Relaxed surfaces of DyZnPdAg (F-43m)

Miller indices refer to the conventional cell with roughly a = 6.6 Å. A slab's termination, or an adsorbate's site, needn't be the most stable one. Unless it was free, the lattice is the bulk crystal's, which may come from another functional.

A (110) slab (7 Ag, 7 Dy, 7 Pd and 7 Zn atoms), relaxed in PBEsol with the first 12 atoms held:
28
Lattice="4.6697 0 0 0 6.604 0 0 0 29.3492" pbc="T T F"
Dy 0 0 12.34
Pd 2.335 1.651 12.34
Zn 0 3.302 12.34
Ag 2.335 4.953 12.34
Zn 2.335 0 14.675
Ag 0 1.651 14.675
Dy 2.335 3.302 14.675
Pd 0 4.953 14.675
Dy 0 0 17.009
Pd 2.335 1.651 17.009
Zn 0 3.302 17.009
Ag 2.335 4.953 17.009
Ag 2.335 3.946 7.005
Zn 0 2.74 7.598
Dy 0 5.96 7.661
Pd 2.335 1.262 7.91
Ag 0 1.366 9.813
Dy 2.335 3.268 9.844
Zn 2.335 6.476 10.067
Pd 0 4.922 10.182
Pd 0 4.922 19.168
Zn 2.335 6.476 19.282
Ag 0 1.366 19.536
Dy 2.335 3.268 19.505
Pd 2.335 1.262 21.439
Dy 0 5.96 21.688
Zn 0 2.74 21.752
Ag 2.335 3.946 22.344

A (210) slab (14 Ag, 14 Dy, 14 Pd and 14 Zn atoms), relaxed in PBEsol with the first 20 atoms held:
56
Lattice="6.604 0 0 0 14.767 0 0 0 25.6769" pbc="T T F"
Dy 0 5.907 11.362
Zn 3.302 5.907 11.362
Zn 0 13.29 11.362
Dy 3.302 13.29 11.362
Ag 1.651 3.692 12.1
Pd 4.953 3.692 12.1
Pd 1.651 11.075 12.1
Ag 4.953 11.075 12.1
Dy 0 1.477 12.838
Zn 3.302 1.477 12.838
Zn 0 8.86 12.838
Dy 3.302 8.86 12.838
Pd 1.651 6.645 13.577
Ag 4.953 6.645 13.577
Ag 1.651 14.029 13.577
Pd 4.953 14.029 13.577
Zn 0 4.43 14.315
Dy 3.302 4.43 14.315
Dy 0 11.814 14.315
Zn 3.302 11.814 14.315
Ag 1.308 2.995 7.752
Pd 5.306 2.077 8.047
Ag 5.79 4.863 8.387
Zn 3.556 0.244 8.492
Dy 0.46 0.004 8.587
Ag 2.516 12.467 8.578
Dy 3.734 7.196 8.738
Zn 0.132 7.336 8.699
Pd 1.767 5.389 9.275
Pd 5.103 12.88 9.316
Dy 3.493 3.232 9.744
Dy 0.198 10.719 9.662
Zn 3.417 10.345 10.004
Zn 0.087 2.867 10.083
Ag 4.943 0.806 10.634
Ag 1.623 8.309 10.576
Pd 5.231 8.484 10.615
Pd 1.9 0.959 10.717
Pd 1.9 1.995 14.959
Ag 4.943 2.147 15.043
Pd 5.231 9.236 15.062
Ag 1.623 9.411 15.1
Zn 0.087 0.086 15.594
Zn 3.417 7.375 15.673
Dy 3.493 14.488 15.933
Dy 0.198 7.002 16.015
Pd 5.103 4.84 16.361
Pd 1.767 12.331 16.401
Dy 3.734 10.524 16.939
Zn 0.132 10.384 16.978
Dy 0.46 2.95 17.09
Ag 2.516 5.253 17.099
Zn 3.556 2.709 17.185
Ag 5.79 12.857 17.29
Pd 5.306 0.876 17.63
Ag 1.308 14.725 17.925

A (100) slab (10 Ag, 10 Dy, 10 Pd and 10 Zn atoms), relaxed in PBEsol with the first 20 atoms held:
40
Lattice="6.604 0 0 0 6.604 0 0 0 31.85" pbc="T T F"
Ag 1.651 1.651 12.623
Pd 4.953 1.651 12.623
Pd 1.651 4.953 12.623
Ag 4.953 4.953 12.623
Dy 0 0 14.274
Zn 3.302 0 14.274
Zn 0 3.302 14.274
Dy 3.302 3.302 14.274
Pd 1.651 1.651 15.925
Ag 4.953 1.651 15.925
Ag 1.651 4.953 15.925
Pd 4.953 4.953 15.925
Zn 0 0 17.576
Dy 3.302 0 17.576
Dy 0 3.302 17.576
Zn 3.302 3.302 17.576
Ag 1.651 1.651 19.227
Pd 4.953 1.651 19.227
Pd 1.651 4.953 19.227
Ag 4.953 4.953 19.227
Zn 3.302 0 8.016
Dy 0 0 8.244
Ag 4.43 2.24 8.843
Ag 2.174 4.364 8.843
Pd 1.74 1.68 9.401
Pd 4.864 4.924 9.401
Dy 0 3.302 10.824
Dy 3.302 0 10.904
Zn 3.302 3.302 11.142
Zn 0 0 11.158
Zn 3.302 0 20.708
Zn 0 3.302 20.692
Dy 3.302 3.302 20.946
Dy 0 0 21.026
Pd 1.74 1.622 22.449
Pd 4.864 4.982 22.449
Ag 4.43 1.062 23.007
Ag 2.174 5.542 23.007
Dy 0 3.302 23.606
Zn 3.302 3.302 23.834

A (331) slab (14 Ag, 14 Dy, 14 Pd and 14 Zn atoms), relaxed in PBEsol with the first 22 atoms held:
56
Lattice="9.3395 0 0 2.3349 10.1774 0 0 0 25.9454" pbc="T T F"
Pd 2.335 9.106 11.079
Pd 7.005 9.106 11.079
Dy 4.67 7.499 11.458
Dy 9.339 7.499 11.458
Ag 2.335 5.892 11.836
Ag 7.005 5.892 11.836
Zn 4.67 4.285 12.215
Zn 9.339 4.285 12.215
Pd 2.335 2.678 12.594
Pd 7.005 2.678 12.594
Dy 4.67 1.071 12.973
Dy 9.339 1.071 12.973
Ag 4.67 9.642 13.351
Ag 9.339 9.642 13.351
Zn 2.335 8.035 13.73
Zn 7.005 8.035 13.73
Pd 4.67 6.428 14.109
Pd 9.339 6.428 14.109
Dy 2.335 4.821 14.488
Dy 7.005 4.821 14.488
Ag 4.67 3.214 14.867
Ag 9.339 3.214 14.867
Zn 4.718 2.659 7.933
Pd 2.398 1.392 8.422
Ag 4.629 7.422 8.422
Dy 2.552 9.672 8.363
Dy 6.688 9.703 8.431
Pd 6.78 0.954 8.493
Ag 9.296 8.162 8.615
Zn 7.033 6.756 9.344
Zn 2.239 6.821 9.356
Pd 4.756 5.026 9.729
Dy 7.149 3.592 9.82
Pd 9.328 5.462 9.752
Dy 2.256 3.701 9.91
Ag 9.363 1.735 10.074
Ag 4.702 1.969 10.356
Zn 2.358 0.471 10.831
Zn 7.025 0.443 10.888
Zn 7.002 1.58 15.098
Zn 2.334 1.536 15.203
Pd 2.329 10.112 15.454
Pd 7.04 10.114 15.526
Dy 9.202 8.212 16.088
Dy 4.763 8.411 16.113
Zn 4.646 5.131 16.689
Zn 9.348 5.105 16.703
Pd 6.978 3.419 16.9
Pd 2.371 3.686 16.912
Ag 6.979 6.264 17.067
Ag 2.333 6.513 17.058
Ag 7.061 0.559 17.494
Dy 4.429 1.902 17.504
Dy 9.586 1.961 17.487
Zn 2.223 9.058 17.823
Ag 4.53 10.167 18.546
